Relaxed structures: Pm-3m LuMg(100) on Pbcn FeAl3Si2(001)

5 cells of LuMg(100) on 2 of FeAl3Si2(001), with [02-1] along [110]; the film is strained by +2.5% and +2.5% in the plane and −2.3% along its normal. The learned potential PET-MAD placed the film on the substrate, for up to three pairs of terminations. DFT then relaxed up to 6 Å on each side of the interface, with the rest of the substrate held and the rest of the film rigid, and the same atoms of each slab alone.

The interface (36 Al, 12 Fe, 20 Lu, 20 Mg and 24 Si atoms), relaxed in r2SCAN+rVV10:
112
Lattice="6.0116 6.0138 0 -6.0116 6.0138 0 0 0 40.96" pbc="T T F"
Al 2.734 3.013 6.604
Al 2.734 9.027 6.604
Al -0.86 2.199 7.825
Al -2.071 5.255 7.845
Al 3.941 5.255 7.845
Al -0.86 8.213 7.825
Si 0.917 4.112 8.146
Si -3.983 7.021 8.095
Si 2.029 7.021 8.095
Si 0.917 10.126 8.146
Fe 0.021 0.113 8.946
Fe 0.021 6.127 8.946
Fe -3.004 3.127 9.016
Fe 3.007 3.127 9.016
Si -1.008 4.065 9.825
Si -2.005 7.1 9.805
Si 4.006 7.1 9.805
Si -1.008 10.079 9.825
Al 0.827 2.229 9.992
Al -3.785 5.239 10.03
Al 2.227 5.239 10.03
Al 0.827 8.243 9.992
Al 2.987 2.997 11.304
Al 0.003 6.006 11.273
Al 2.987 9.011 11.304
Al 0.003 12.02 11.273
Al -0.843 3.808 12.567
Al -2.163 6.815 12.567
Al 3.848 6.815 12.567
Al -0.843 9.822 12.567
Si 0.983 1.973 12.735
Si -3.989 4.98 12.735
Si 2.023 4.98 12.735
Si 0.983 7.987 12.735
Fe 0 5.945 13.631
Fe -3.006 8.952 13.631
Fe 3.006 8.952 13.631
Fe 0 11.959 13.631
Si -0.983 1.973 14.527
Si -2.023 4.98 14.527
Si 3.989 4.98 14.527
Si -0.983 7.987 14.527
Al 0.843 3.808 14.695
Al -3.848 6.815 14.695
Al 2.163 6.815 14.695
Al 0.843 9.822 14.695
Al -2.963 3.048 15.969
Al -5.979 6.045 15.992
Al -0.018 5.998 15.99
Al -2.996 9.011 15.967
Al 3.876 5.23 17.218
Al -0.84 2.215 17.267
Al -2.203 5.286 17.316
Al -0.86 8.174 17.297
Si 0.906 3.967 17.384
Si 2.027 7.079 17.372
Si 1.03 10.089 17.408
Si -4.004 7.066 17.476
Fe -0.067 0.07 18.34
Fe -2.953 3.142 18.27
Fe 3.01 3.093 18.261
Fe -0.022 6.11 18.324
Al 2.089 5.173 19.114
Si -0.879 10.008 19.099
Si -0.996 4.161 19.238
Si 3.958 7.206 19.203
Al 1.102 8.268 19.333
Si -2.003 7.112 19.372
Al 0.84 2.068 19.537
Al -4.014 5.195 19.472
Al 3.312 3.366 20.663
Al 2.373 6.567 21.145
Lu 5.327 5.792 21.246
Lu -2.675 3.251 21.378
Lu 0.633 4.243 21.614
Lu -0.277 7.995 21.778
Lu -3.532 6.869 21.885
Mg 3.405 3.487 23.485
Mg -0.233 2.003 23.597
Mg 1.106 10.432 23.582
Mg -1.368 5.532 23.689
Mg 2.222 6.84 23.762
Lu -2.57 3.256 25.427
Lu 4.714 5.635 25.436
Lu -3.758 6.907 25.387
Lu -0.265 8.093 25.376
Lu 1.015 4.377 25.453
Mg -0.172 2.041 27.17
Mg -1.375 5.649 27.17
Mg 2.232 6.852 27.17
Mg -2.577 9.257 27.17
Mg 1.03 10.46 27.17
Lu -2.577 3.243 28.982
Lu 1.03 4.446 28.982
Lu 4.637 5.649 28.982
Lu -3.779 6.852 28.982
Lu -0.172 8.054 28.982
Mg -0.175 2.04 30.753
Mg -1.377 5.649 30.753
Mg 2.23 6.851 30.753
Mg -2.58 9.257 30.753
Mg 1.027 10.46 30.753
Lu -2.58 3.244 32.559
Lu 1.027 4.446 32.559
Lu 4.634 5.649 32.559
Lu -3.782 6.852 32.559
Lu -0.175 8.055 32.559
Mg -0.179 2.039 34.391
Mg -1.382 5.647 34.391
Mg 2.225 6.85 34.391
Mg -2.584 9.256 34.391
Mg 1.023 10.458 34.391

The strained slab of Pm-3m LuMg(100) alone (20 Lu and 20 Mg atoms), relaxed in r2SCAN+rVV10:
40
Lattice="6.0116 6.0138 0 -6.0116 6.0138 0 0 0 25.6" pbc="T T F"
Lu -2.634 3.237 6.604
Lu 0.973 4.44 6.604
Lu 4.58 5.643 6.604
Lu -3.837 6.845 6.604
Lu -0.23 8.048 6.604
Mg -0.23 2.034 8.305
Mg -1.432 5.642 8.305
Mg 2.175 6.845 8.305
Mg -2.635 9.25 8.305
Mg 0.972 10.453 8.305
Lu -2.635 3.237 10.08
Lu 0.973 4.439 10.08
Lu 4.58 5.642 10.08
Lu -3.837 6.845 10.08
Lu -0.23 8.047 10.08
Mg -0.231 2.033 11.85
Mg -1.433 5.642 11.85
Mg 2.174 6.844 11.85
Mg -2.635 9.25 11.85
Mg 0.972 10.453 11.85
Lu -2.635 3.236 13.661
Lu 0.972 4.439 13.661
Lu 4.579 5.642 13.661
Lu -3.838 6.844 13.661
Lu -0.231 8.047 13.661
Mg -0.233 2.033 15.433
Mg -1.436 5.642 15.433
Mg 2.171 6.844 15.433
Mg -2.638 9.25 15.433
Mg 0.969 10.453 15.433
Lu -2.638 3.237 17.238
Lu 0.969 4.439 17.238
Lu 4.576 5.642 17.238
Lu -3.84 6.845 17.238
Lu -0.233 8.048 17.238
Mg -0.238 2.032 19.071
Mg -1.44 5.64 19.071
Mg 2.167 6.843 19.071
Mg -2.642 9.249 19.071
Mg 0.965 10.451 19.071

The interface (36 Al, 12 Fe, 20 Lu, 20 Mg and 24 Si atoms), relaxed in r2SCAN+rVV10:
112
Lattice="6.0116 6.0138 0 -6.0116 6.0138 0 0 0 40.32" pbc="T T F"
Al -0.895 2.239 6.755
Al -2.114 5.245 6.76
Al 3.898 5.245 6.76
Al -0.895 8.252 6.755
Si 0.932 4.057 7.032
Si -3.937 7.062 7.024
Si 2.075 7.062 7.024
Si 0.932 10.071 7.032
Fe 0.033 0.107 7.802
Fe -3.033 3.115 7.803
Fe 2.979 3.115 7.803
Fe 0.033 6.121 7.802
Si -1.007 4.059 8.688
Si -1.998 7.072 8.69
Si 4.014 7.072 8.69
Si -1.007 10.073 8.688
Al 0.799 2.217 8.88
Al -3.803 5.23 8.883
Al 2.209 5.23 8.883
Al 0.799 8.231 8.88
Al 0 5.995 10.125
Al -3.009 9.007 10.124
Al 3.003 9.007 10.124
Al 0 12.009 10.125
Al -0.843 3.808 11.401
Al -2.163 6.815 11.401
Al 3.848 6.815 11.401
Al -0.843 9.822 11.401
Si 0.983 1.973 11.569
Si -3.989 4.98 11.569
Si 2.023 4.98 11.569
Si 0.983 7.987 11.569
Fe 0 5.945 12.465
Fe -3.006 8.952 12.465
Fe 3.006 8.952 12.465
Fe 0 11.959 12.465
Si -0.983 1.973 13.361
Si -2.023 4.98 13.361
Si 3.989 4.98 13.361
Si -0.983 7.987 13.361
Al 0.843 3.808 13.529
Al -3.848 6.815 13.529
Al 2.163 6.815 13.529
Al 0.843 9.822 13.529
Al -0.024 0.028 14.815
Al -2.983 3.016 14.817
Al -0.035 5.979 14.797
Al -3.011 9.011 14.813
Al -0.79 2.285 16.116
Al -2.183 5.233 16.141
Al 3.834 5.196 16.113
Al -0.806 8.218 16.054
Si 2.003 7.048 16.22
Si 1.019 4.067 16.259
Si -4.013 7.066 16.317
Si 1.035 10.155 16.273
Fe -0.054 0.115 17.137
Fe 3.03 3.073 17.139
Fe -2.946 3.158 17.147
Fe -0.005 6.139 17.104
Si 3.822 7.146 17.922
Si -2.05 7.042 18.016
Si -0.951 9.919 17.971
Si -0.848 4.183 18.112
Al 1.071 8.339 18.148
Al 0.855 2.154 18.341
Al 2.115 5.115 18.315
Al -4.108 5.31 18.451
Al 5.166 5.832 19.419
Al 0.11 6.49 19.504
Al -2.699 3.272 19.593
Al -2.848 8.836 19.655
Lu 0.601 3.967 20.749
Lu -0.05 9.335 20.727
Lu -2.251 5.844 20.891
Lu 2.752 6.801 20.854
Lu -5.21 6.813 21.361
Mg 0.273 6.697 22.695
Mg -2.829 8.317 22.651
Mg -1.198 2.905 22.868
Mg 4.288 5.228 22.939
Mg 1.873 10.081 22.937
Lu 1.501 4.238 24.461
Lu 0.585 0.663 24.597
Lu -1.951 5.531 24.587
Lu 2.759 7.594 24.649
Lu -0.605 8.98 24.695
Mg -0.739 2.989 26.375
Mg 4.071 5.395 26.375
Mg 0.464 6.598 26.375
Mg -3.143 7.8 26.375
Mg 1.666 10.206 26.375
Lu 0.464 0.584 28.186
Lu 1.666 4.192 28.186
Lu -1.941 5.395 28.186
Lu 2.868 7.8 28.186
Lu -0.738 9.003 28.186
Mg -0.739 2.987 29.958
Mg 4.071 5.392 29.958
Mg 0.464 6.595 29.958
Mg -3.143 7.798 29.958
Mg 1.666 10.203 29.958
Lu 0.464 0.581 31.763
Lu 1.667 4.189 31.763
Lu -1.94 5.392 31.763
Lu 2.869 7.798 31.763
Lu -0.738 9.001 31.763
Mg -0.74 2.982 33.596
Mg 4.069 5.388 33.596
Mg 0.462 6.591 33.596
Mg -3.144 7.794 33.596
Mg 1.665 10.199 33.596

The interface (36 Al, 12 Fe, 20 Lu, 20 Mg and 24 Si atoms), relaxed in r2SCAN+rVV10:
112
Lattice="6.0116 6.0138 0 -6.0116 6.0138 0 0 0 40.96" pbc="T T F"
Al 2.578 3.066 6.81
Al -5.552 6.054 6.804
Al 0.459 6.054 6.804
Al 2.578 9.08 6.81
Al -0.92 2.245 8.073
Al -2.084 5.256 8.079
Al 3.928 5.256 8.079
Al -0.92 8.259 8.073
Si 0.903 4.074 8.467
Si -3.901 7.087 8.464
Si 2.11 7.087 8.464
Si 0.903 10.088 8.467
Fe 0.028 0.127 9.25
Fe 0.028 6.141 9.25
Fe -3.026 3.136 9.257
Fe 2.985 3.136 9.257
Si -1.04 4.097 10.114
Si -1.962 7.111 10.114
Si 4.05 7.111 10.114
Si -1.04 10.111 10.114
Al 0.774 2.235 10.32
Al -3.777 5.25 10.32
Al 2.235 5.25 10.32
Al 0.774 8.248 10.32
Al 2.981 2.996 11.583
Al -5.992 5.997 11.581
Al 0.02 5.997 11.581
Al 2.981 9.01 11.583
Al -0.843 3.808 12.859
Al -2.163 6.815 12.859
Al 3.848 6.815 12.859
Al -0.843 9.822 12.859
Si 0.983 1.973 13.027
Si -3.989 4.98 13.027
Si 2.023 4.98 13.027
Si 0.983 7.987 13.027
Fe 0 5.945 13.923
Fe -3.006 8.952 13.923
Fe 3.006 8.952 13.923
Fe 0 11.959 13.923
Si -0.983 1.973 14.819
Si -2.023 4.98 14.819
Si 3.989 4.98 14.819
Si -0.983 7.987 14.819
Al 0.852 3.791 14.976
Al -3.858 6.803 15
Al 2.194 6.817 14.983
Al 0.817 9.82 14.969
Al -0.008 6.021 16.212
Al -2.986 8.99 16.298
Al 2.937 9.058 16.284
Al 0.031 11.968 16.357
Al -2.205 5.296 17.439
Al -0.663 8.337 17.436
Al -0.891 2.229 17.471
Si 0.986 4.068 17.613
Al 3.825 5.2 17.63
Si 2.024 7.075 17.656
Si -3.97 7.064 17.93
Si 1.017 10.122 18.061
Fe 0.005 6.16 18.467
Fe -2.95 3.141 18.611
Fe 2.991 3.127 18.628
Fe -0.019 0.135 18.722
Si -0.987 4.315 19.386
Si 3.883 7.042 19.375
Si -1.829 7.273 19.354
Al 0.614 2.379 19.534
Si -1.002 9.96 19.538
Al 1.778 5.074 19.711
Al -3.415 5.25 19.866
Al 1.247 7.931 19.859
Lu -1.924 2.865 21.468
Lu -0.444 6.176 21.505
Lu -3.511 7.826 21.478
Lu 3.7 5.334 21.679
Lu 0.767 10.106 21.704
Mg 0.956 3.995 23.284
Mg 1.89 7.594 23.32
Mg -0.085 0.667 23.388
Mg -2.832 5.321 23.382
Mg -1.401 8.763 23.526
Lu -1.575 2.877 25.053
Lu 3.36 5.277 25.101
Lu -0.331 6.351 25.163
Lu -3.85 7.71 25.199
Lu 0.902 10.103 25.182
Mg -0.298 0.451 26.9
Mg 0.904 4.059 26.9
Mg -2.703 5.262 26.9
Mg 2.107 7.668 26.9
Mg -1.5 8.87 26.9
Lu -1.5 2.857 28.712
Lu 3.309 5.262 28.712
Lu -0.298 6.465 28.712
Lu -3.905 7.668 28.712
Lu 0.904 10.073 28.712
Mg -0.298 0.448 30.484
Mg 0.904 4.057 30.484
Mg -2.703 5.259 30.484
Mg 2.106 7.665 30.484
Mg -1.501 8.868 30.484
Lu -1.5 2.854 32.289
Lu 3.309 5.259 32.289
Lu -0.298 6.462 32.289
Lu -3.905 7.665 32.289
Lu 0.905 10.07 32.289
Mg -0.299 0.444 34.121
Mg 0.903 4.052 34.121
Mg -2.704 5.255 34.121
Mg 2.105 7.661 34.121
Mg -1.502 8.863 34.121
